Relaxed structures: bilayer ZrSeS

The layers stand free in vacuum.

One layer alone (1 S, 1 Se and 1 Zr atoms), relaxed in r2SCAN+rVV10:
3
Lattice="3.7326 0 0 -1.8663 3.2326 0 0 0 25.92" pbc="T T F"
Se 1.866 1.078 14.48
Zr 0 0 16.098
S 0 2.155 17.484
